Relaxed crystal structures

Cs2NaGaSb2 (Ibam), relaxed in r2SCAN+rVV10:
{"group": "Ibam", "cell": {"a": 7.33, "b": 16.733, "c": 7.153}, "sites": [["Cs", "8j", 0.233, 0.1703, 0], ["Na", "4a", 0, 0, 0.25], ["Ga", "4b", 0.5, 0, 0.25], ["Sb", "8j", 0.2042, 0.4126, 0]]}

Cs2NaGaAs2 (Ibam), relaxed in r2SCAN+rVV10:
{"group": "Ibam", "cell": {"a": 6.874, "b": 16.125, "c": 6.643}, "sites": [["Cs", "8j", 0.2322, 0.1736, 0], ["Na", "4a", 0, 0, 0.25], ["Ga", "4b", 0.5, 0, 0.25], ["As", "8j", 0.2012, 0.416, 0]]}

Cs3BAs2 (Immm), relaxed in r2SCAN+rVV10:
{"group": "Immm", "cell": {"a": 5.754, "b": 8.34, "c": 9.717}, "sites": [["Cs", "2a", 0, 0, 0], ["Cs", "4j", 0.5, 0, 0.3011], ["B", "2c", 0.5, 0.5, 0], ["As", "4h", 0, 0.2238, 0.5]]}

Cs2NaBAs2 (Immm), relaxed in r2SCAN+rVV10:
{"group": "Immm", "cell": {"a": 4.926, "b": 7.512, "c": 11.247}, "sites": [["Na", "2a", 0, 0, 0], ["Cs", "4j", 0.5, 0, 0.2955], ["B", "2c", 0.5, 0.5, 0], ["As", "4h", 0, 0.2494, 0.5]]}

Cs2NaBAs2 (C2/m), relaxed in r2SCAN+rVV10:
{"group": "C2/m", "cell": {"a": 13.529, "b": 7.188, "c": 8.543, "beta": 105.37}, "sites": [["Cs", "4i", 0.8429, 0, 0.2336], ["Cs", "4i", 0.6218, 0, 0.4162], ["Na", "4g", 0, 0.2444, 0], ["B", "4i", 0.2475, 0, 0.1903], ["As", "4i", 0.1279, 0, 0.2638], ["As", "4i", 0.3739, 0, 0.1413]]}

CsMgSb (P63/mmc), relaxed in r2SCAN+rVV10:
{"group": "P6_3/mmc", "cell": {"a": 4.835, "c": 11.938}, "sites": [["Cs", "2a", 0, 0, 0], ["Mg", "2d", "1/3", "2/3", 0.75], ["Sb", "2c", "1/3", "2/3", 0.25]]}

CsHgAs (Cmcm), relaxed in r2SCAN:
{"group": "Cmcm", "cell": {"a": 7.547, "b": 8.897, "c": 7.108}, "sites": [["Cs", "4c", 0, 0.6259, 0.25], ["Hg", "4a", 0, 0, 0], ["As", "4c", 0, 0.1997, 0.25]]}

Cs2AgBAs2 (C2/m), relaxed in r2SCAN:
{"group": "C2/m", "cell": {"a": 8.625, "b": 7.458, "c": 6.625, "beta": 95.37}, "sites": [["Cs", "4i", 0.6305, 0, 0.7525], ["Ag", "2a", 0, 0, 0], ["B", "2c", 0, 0, 0.5], ["As", "4i", 0.1646, 0, 0.7088]]}

CsAgTe (P63/mmc), relaxed in r2SCAN:
{"group": "P6_3/mmc", "cell": {"a": 4.842, "c": 11.179}, "sites": [["Cs", "2a", 0, 0, 0], ["Ag", "2d", "1/3", "2/3", 0.75], ["Te", "2c", "1/3", "2/3", 0.25]]}

Cs3LiAg2Te3 (Amm2), relaxed in r2SCAN+rVV10:
{"group": "Amm2", "cell": {"a": 5.536, "b": 4.794, "c": 24.873}, "sites": [["Li", "2b", 0.5, 0, 0], ["Ag", "2b", 0.5, 0, 0.3362], ["Ag", "2b", 0.5, 0, 0.6678], ["Te", "2b", 0.5, 0, 0.1109], ["Te", "2b", 0.5, 0, 0.4479], ["Te", "2b", 0.5, 0, 0.7792], ["Cs", "2a", 0, 0, 0.2235], ["Cs", "2a", 0, 0, 0.56], ["Cs", "2a", 0, 0, 0.8883]]}

CsAgTe (Cmce), relaxed in r2SCAN+rVV10:
{"group": "Cmce", "cell": {"a": 10.66, "b": 9.307, "c": 9.333}, "sites": [["Cs", "8d", 0.3146, 0, 0], ["Ag", "8f", 0, 0.3567, 0.3547], ["Te", "8f", 0, 0.1552, 0.1527]]}

Cs2AgAlAs2 (Ibam), relaxed in r2SCAN:
{"group": "Ibam", "cell": {"a": 6.478, "b": 17.36, "c": 6.322}, "sites": [["Cs", "8j", 0.2172, 0.1725, 0], ["Ag", "4a", 0, 0, 0.25], ["Al", "4b", 0.5, 0, 0.25], ["As", "8j", 0.2106, 0.4177, 0]]}

Cs3LiAg2Te3 (P3m1), relaxed in r2SCAN:
{"group": "P3m1", "cell": {"a": 4.838, "c": 16.816}, "sites": [["Li", "1b", "1/3", "2/3", 0], ["Te", "1c", "2/3", "1/3", 0.0004], ["Ag", "1b", "1/3", "2/3", 0.3347], ["Te", "1c", "2/3", "1/3", 0.3347], ["Ag", "1c", "2/3", "1/3", 0.6672], ["Te", "1b", "1/3", "2/3", 0.6672], ["Cs", "1a", 0, 0, 0.1679], ["Cs", "1a", 0, 0, 0.5009], ["Cs", "1a", 0, 0, 0.8333]]}

Cs3LiAg2Te3 (P3m1), relaxed in r2SCAN+rVV10:
{"group": "P3m1", "cell": {"a": 4.806, "c": 16.534}, "sites": [["Li", "1b", "1/3", "2/3", 0], ["Te", "1c", "2/3", "1/3", 0.0004], ["Ag", "1b", "1/3", "2/3", 0.335], ["Te", "1c", "2/3", "1/3", 0.3349], ["Ag", "1c", "2/3", "1/3", 0.6667], ["Te", "1b", "1/3", "2/3", 0.6668], ["Cs", "1a", 0, 0, 0.1682], ["Cs", "1a", 0, 0, 0.5008], ["Cs", "1a", 0, 0, 0.8328]]}

Cs3LiAg2Te3 (Pmmn), relaxed in r2SCAN+rVV10:
{"group": "Pmmn", "origin": 1, "cell": {"a": 14.98, "b": 4.988, "c": 8.339}, "sites": [["Li", "2a", 0, 0, 0.002], ["Ag", "4f", 0.3351, 0, -0.0002], ["Te", "2b", 0, 0.5, 0.1822], ["Te", "4f", 0.1654, 0, 0.8187], ["Cs", "2b", 0, 0.5, 0.6572], ["Cs", "4f", 0.1684, 0, 0.3386]]}

Cs3LiAg2Te3 (Cmcm), relaxed in r2SCAN+rVV10:
{"group": "Cmcm", "cell": {"a": 14.406, "b": 8.322, "c": 11.01}, "sites": [["Cs", "4a", 0, 0, 0], ["Cs", "8e", 0.3277, 0, 0], ["Li", "4c", 0, 0.3343, 0.25], ["Ag", "8g", 0.3337, 0.3332, 0.25], ["Te", "4c", 0, 0.6624, 0.25], ["Te", "8g", 0.1645, 0.1691, 0.25]]}
